Relaxed crystal structures

CaCoIr (Imma), relaxed in r2SCAN:
{"group": "Imma", "cell": {"a": 5.379, "b": 5.299, "c": 7.116}, "sites": [["Ca", "4e", 0, 0.25, 0.623], ["Co", "4a", 0, 0, 0], ["Ir", "4c", 0.25, 0.25, 0.25]]}

CoOsIr (P-3m1), relaxed in PBEsol:
{"group": "P-3m1", "cell": {"a": 2.687, "c": 24.928}, "sites": [["Co", "2d", "1/3", "2/3", 0.0372], ["Ir", "2d", "2/3", "1/3", 0.1188], ["Co", "2d", "1/3", "2/3", 0.2], ["Ir", "2d", "2/3", "1/3", 0.2823], ["Os", "2d", "1/3", "2/3", 0.3701], ["Os", "2d", "2/3", "1/3", 0.4562]]}

CoOsIr (P3m1), relaxed in PBEsol:
{"group": "P3m1", "cell": {"a": 2.686, "c": 37.351}, "sites": [["Co", "1a", 0, 0, 0], ["Ir", "1b", "1/3", "2/3", 0.0544], ["Co", "1a", 0, 0, 0.1086], ["Ir", "1b", "1/3", "2/3", 0.1628], ["Co", "1a", 0, 0, 0.217], ["Ir", "1b", "1/3", "2/3", 0.2713], ["Co", "1a", 0, 0, 0.3256], ["Ir", "1b", "1/3", "2/3", 0.3798], ["Co", "1a", 0, 0, 0.4341], ["Ir", "1b", "1/3", "2/3", 0.4883], ["Co", "1a", 0, 0, 0.5425], ["Ir", "1b", "1/3", "2/3", 0.5975], ["Os", "1a", 0, 0, 0.6562], ["Os", "1b", "1/3", "2/3", 0.7136], ["Os", "1a", 0, 0, 0.7719], ["Os", "1b", "1/3", "2/3", 0.8303], ["Os", "1a", 0, 0, 0.8885], ["Os", "1b", "1/3", "2/3", 0.946]]}
